Relaxed structures from a DFT study of CH2C(CH2)N adsorbed on Si-terminated CoSi2(111)

They can include metastable forms and reference structures, such as a clean host or a free molecule. Learned potentials proposed many of the starting structures, and made any amorphous part.

A slab (C3Co36H4NSi72), relaxed in rev-vdW-DF2 with the first 54 atoms held:
116
Lattice="11.3475 0 0 -5.6737 9.8272 0 0 0 27.5" pbc="T T F"
Si 0 2.184 6
Si 3.783 2.184 6
Si 7.565 2.184 6
Si -1.891 5.46 6
Si 1.891 5.46 6
Si 5.674 5.46 6
Si -3.782 8.735 6
Si 0 8.735 6
Si 3.783 8.735 6
Co 1.891 1.092 6.772
Co 5.674 1.092 6.772
Co 9.456 1.092 6.772
Co 0 4.368 6.772
Co 3.783 4.368 6.772
Co 7.565 4.368 6.772
Co -1.891 7.643 6.772
Co 1.891 7.643 6.772
Co 5.674 7.643 6.772
Si 0 0 7.544
Si 3.783 0 7.544
Si 7.565 0 7.544
Si -1.891 3.276 7.544
Si 1.891 3.276 7.544
Si 5.674 3.276 7.544
Si -3.783 6.552 7.544
Si 0 6.552 7.544
Si 3.783 6.552 7.544
Si 1.891 1.092 9.088
Si 5.674 1.092 9.088
Si 9.456 1.092 9.088
Si 0 4.368 9.088
Si 3.783 4.368 9.088
Si 7.565 4.368 9.088
Si -1.891 7.643 9.088
Si 1.891 7.643 9.088
Si 5.674 7.643 9.088
Co 0 0 9.861
Co 3.783 0 9.861
Co 7.565 0 9.861
Co -1.891 3.276 9.861
Co 1.891 3.276 9.861
Co 5.674 3.276 9.861
Co -3.783 6.552 9.861
Co 0 6.552 9.861
Co 3.783 6.552 9.861
Si 0 2.184 10.633
Si 3.783 2.184 10.633
Si 7.565 2.184 10.633
Si -1.891 5.46 10.633
Si 1.891 5.46 10.633
Si 5.674 5.46 10.633
Si -3.782 8.735 10.633
Si 0 8.735 10.633
Si 3.783 8.735 10.633
Si -1.866 3.259 12.185
Si 1.921 3.259 12.174
Si 5.701 3.26 12.187
Si 0.028 6.549 12.174
Si 3.808 6.548 12.175
Si -3.759 6.568 12.188
Si -5.652 9.805 12.198
Si -1.845 9.803 12.196
Si 1.92 9.8 12.202
Co 0.026 2.159 12.947
Co 3.809 2.157 12.941
Co 7.59 2.172 12.942
Co -1.881 5.465 12.921
Co 1.914 5.463 12.943
Co 5.703 5.461 12.93
Co -3.748 8.75 12.946
Co 0.035 8.708 12.973
Co 3.801 8.715 12.971
Si 0.012 4.366 13.606
Si 3.801 4.361 13.623
Si 1.913 1.098 13.749
Si 5.698 1.069 13.711
Si 9.474 1.075 13.714
Si 7.579 4.36 13.68
Si -1.874 7.639 13.728
Si 5.703 7.64 13.705
Si 1.917 7.628 13.779
Si -1.941 5.448 15.21
Si 1.911 5.426 15.241
Si 5.711 5.467 15.245
Si 3.818 2.147 15.262
Si 0.026 2.154 15.275
Si 7.586 2.154 15.255
Si 0.032 8.681 15.299
Si 3.786 8.687 15.306
Si -3.737 8.775 15.262
Co -0.044 4.349 15.843
Co 3.817 4.329 15.866
Co 5.698 1.044 16.017
Co 9.482 1.053 16.022
Co 7.562 4.348 15.99
Co -1.872 7.629 16.049
Co 5.738 7.658 15.996
Co 1.923 1.156 16.091
Co 1.925 7.604 16.147
Si 5.677 3.25 16.631
Si 9.457 3.263 16.615
Si 0.045 0 16.694
Si 7.588 0.019 16.68
Si -0.091 6.435 16.718
Si -3.764 6.535 16.682
Si 3.915 6.502 16.709
Si -1.888 9.821 16.716
Si 1.879 3.425 16.819
N 1.261 6.636 17.812
C 2.044 5.764 18.432
C 3.46 6.182 18.58
C 1.677 4.359 18.659
H 0.614 4.208 18.887
H 4.111 5.45 19.074
H 3.536 7.168 19.064
H 2.321 3.845 19.384

A slab (C3Co36H4NSi72), relaxed in rev-vdW-DF2 with the first 54 atoms held:
116
Lattice="11.3475 0 0 -5.6737 9.8272 0 0 0 27.5" pbc="T T F"
Si 0 2.184 6
Si 3.783 2.184 6
Si 7.565 2.184 6
Si -1.891 5.46 6
Si 1.891 5.46 6
Si 5.674 5.46 6
Si -3.782 8.735 6
Si 0 8.735 6
Si 3.783 8.735 6
Co 1.891 1.092 6.772
Co 5.674 1.092 6.772
Co 9.456 1.092 6.772
Co 0 4.368 6.772
Co 3.783 4.368 6.772
Co 7.565 4.368 6.772
Co -1.891 7.643 6.772
Co 1.891 7.643 6.772
Co 5.674 7.643 6.772
Si 0 0 7.544
Si 3.783 0 7.544
Si 7.565 0 7.544
Si -1.891 3.276 7.544
Si 1.891 3.276 7.544
Si 5.674 3.276 7.544
Si -3.783 6.552 7.544
Si 0 6.552 7.544
Si 3.783 6.552 7.544
Si 1.891 1.092 9.088
Si 5.674 1.092 9.088
Si 9.456 1.092 9.088
Si 0 4.368 9.088
Si 3.783 4.368 9.088
Si 7.565 4.368 9.088
Si -1.891 7.643 9.088
Si 1.891 7.643 9.088
Si 5.674 7.643 9.088
Co 0 0 9.861
Co 3.783 0 9.861
Co 7.565 0 9.861
Co -1.891 3.276 9.861
Co 1.891 3.276 9.861
Co 5.674 3.276 9.861
Co -3.783 6.552 9.861
Co 0 6.552 9.861
Co 3.783 6.552 9.861
Si 0 2.184 10.633
Si 3.783 2.184 10.633
Si 7.565 2.184 10.633
Si -1.891 5.46 10.633
Si 1.891 5.46 10.633
Si 5.674 5.46 10.633
Si -3.782 8.735 10.633
Si 0 8.735 10.633
Si 3.783 8.735 10.633
Si -1.874 3.257 12.194
Si 1.919 3.261 12.187
Si 5.696 3.252 12.184
Si -3.753 6.53 12.188
Si 0.033 6.544 12.19
Si 3.807 6.536 12.189
Si -5.651 9.815 12.19
Si -1.861 9.812 12.187
Si 1.908 9.819 12.184
Co 0.023 2.175 12.935
Co 3.798 2.168 12.943
Co -1.858 5.449 12.934
Co 1.917 5.444 12.933
Co 5.697 5.444 12.945
Co -3.761 8.717 12.937
Co 3.803 8.726 12.944
Co 7.58 2.17 12.97
Co 0.021 8.724 12.955
Si 1.908 1.075 13.694
Si 5.687 1.084 13.733
Si 9.469 1.084 13.69
Si 3.805 4.348 13.696
Si 0.023 4.358 13.704
Si 7.586 4.357 13.684
Si -1.873 7.638 13.704
Si 1.907 7.637 13.689
Si 5.687 7.632 13.695
Si 0.023 2.174 15.242
Si 1.917 5.439 15.242
Si -1.85 5.462 15.239
Si -3.809 8.695 15.231
Si 3.775 2.157 15.252
Si 7.531 2.154 15.313
Si 5.688 5.449 15.262
Si 0.011 8.742 15.276
Si 3.798 8.717 15.259
Co 1.894 1.047 15.994
Co 5.633 1.09 16.042
Co 9.472 1.089 15.976
Co 3.801 4.333 15.993
Co 0.033 4.359 16.013
Co 7.608 4.377 15.964
Co -1.891 7.646 16.01
Co 1.9 7.621 15.975
Co 5.666 7.62 16.01
Si -1.863 3.276 16.62
Si 1.906 3.248 16.676
Si -3.773 6.538 16.652
Si 0.006 6.545 16.665
Si 3.767 6.517 16.664
Si 1.965 9.789 16.736
Si 5.665 9.82 16.657
Si 5.727 3.371 16.765
Si -1.976 9.762 16.81
N 4.76 0.729 17.859
C 5.91 1.227 18.282
C 7.092 0.331 18.563
C 5.954 2.708 18.58
H 6.904 3.044 19.012
H 1.1 9.226 19.05
H 7.886 0.82 19.14
H 5.112 3.007 19.22

A slab (C3Co36H4NSi72), relaxed in rev-vdW-DF2 with the first 54 atoms held:
116
Lattice="11.3475 0 0 -5.6737 9.8272 0 0 0 27.5" pbc="T T F"
Si 0 2.184 6
Si 3.783 2.184 6
Si 7.565 2.184 6
Si -1.891 5.46 6
Si 1.891 5.46 6
Si 5.674 5.46 6
Si -3.782 8.735 6
Si 0 8.735 6
Si 3.783 8.735 6
Co 1.891 1.092 6.772
Co 5.674 1.092 6.772
Co 9.456 1.092 6.772
Co 0 4.368 6.772
Co 3.783 4.368 6.772
Co 7.565 4.368 6.772
Co -1.891 7.643 6.772
Co 1.891 7.643 6.772
Co 5.674 7.643 6.772
Si 0 0 7.544
Si 3.783 0 7.544
Si 7.565 0 7.544
Si -1.891 3.276 7.544
Si 1.891 3.276 7.544
Si 5.674 3.276 7.544
Si -3.783 6.552 7.544
Si 0 6.552 7.544
Si 3.783 6.552 7.544
Si 1.891 1.092 9.088
Si 5.674 1.092 9.088
Si 9.456 1.092 9.088
Si 0 4.368 9.088
Si 3.783 4.368 9.088
Si 7.565 4.368 9.088
Si -1.891 7.643 9.088
Si 1.891 7.643 9.088
Si 5.674 7.643 9.088
Co 0 0 9.861
Co 3.783 0 9.861
Co 7.565 0 9.861
Co -1.891 3.276 9.861
Co 1.891 3.276 9.861
Co 5.674 3.276 9.861
Co -3.783 6.552 9.861
Co 0 6.552 9.861
Co 3.783 6.552 9.861
Si 0 2.184 10.633
Si 3.783 2.184 10.633
Si 7.565 2.184 10.633
Si -1.891 5.46 10.633
Si 1.891 5.46 10.633
Si 5.674 5.46 10.633
Si -3.782 8.735 10.633
Si 0 8.735 10.633
Si 3.783 8.735 10.633
Si 1.895 3.236 12.188
Si -1.864 3.279 12.196
Si 5.701 3.259 12.186
Si -3.745 6.54 12.201
Si 0.017 6.528 12.175
Si 3.81 6.534 12.185
Si -5.637 9.806 12.198
Si -1.874 9.801 12.175
Si 1.917 9.814 12.174
Co -0.004 2.16 12.945
Co 3.792 2.163 12.93
Co 7.6 2.177 12.943
Co 1.908 5.418 12.919
Co 5.696 5.443 12.941
Co 0.009 8.71 12.944
Co 3.814 8.727 12.947
Co -1.861 5.461 12.973
Co -3.749 8.716 12.973
Si 5.689 1.076 13.626
Si 1.906 7.617 13.604
Si 1.899 1.083 13.706
Si 9.46 1.071 13.748
Si 0.015 4.349 13.727
Si 3.804 4.346 13.682
Si 7.591 4.364 13.712
Si 5.7 7.632 13.713
Si -1.871 7.638 13.782
Si 3.779 2.176 15.244
Si 1.944 5.386 15.209
Si 0.038 8.733 15.241
Si -0.038 2.166 15.262
Si 7.599 2.194 15.264
Si -1.84 5.48 15.298
Si 5.708 5.455 15.254
Si -3.723 8.723 15.305
Si 3.816 8.734 15.275
Co 1.942 7.582 15.841
Co 5.706 1.109 15.87
Co 1.866 1.104 15.998
Co 3.818 4.342 15.993
Co 0.02 4.356 16.048
Co 7.612 4.379 16.018
Co 5.713 7.65 16.021
Co 9.403 1.052 16.089
Co -1.854 7.657 16.153
Si 5.707 3.265 16.632
Si 3.805 6.533 16.615
Si 11.336 0.013 16.696
Si 3.774 0.112 16.714
Si -1.876 3.254 16.716
Si 1.911 3.271 16.683
Si 0.157 6.499 16.718
Si 7.551 6.535 16.681
Si 1.782 9.72 16.821
N -0.688 7.575 17.813
C -0.324 8.689 18.433
C -1.394 9.705 18.585
C 1.077 9.074 18.658
H 1.74 8.23 18.886
H 4.588 0.807 19.079
H -2.286 9.277 19.068
H 6.873 0.061 19.385
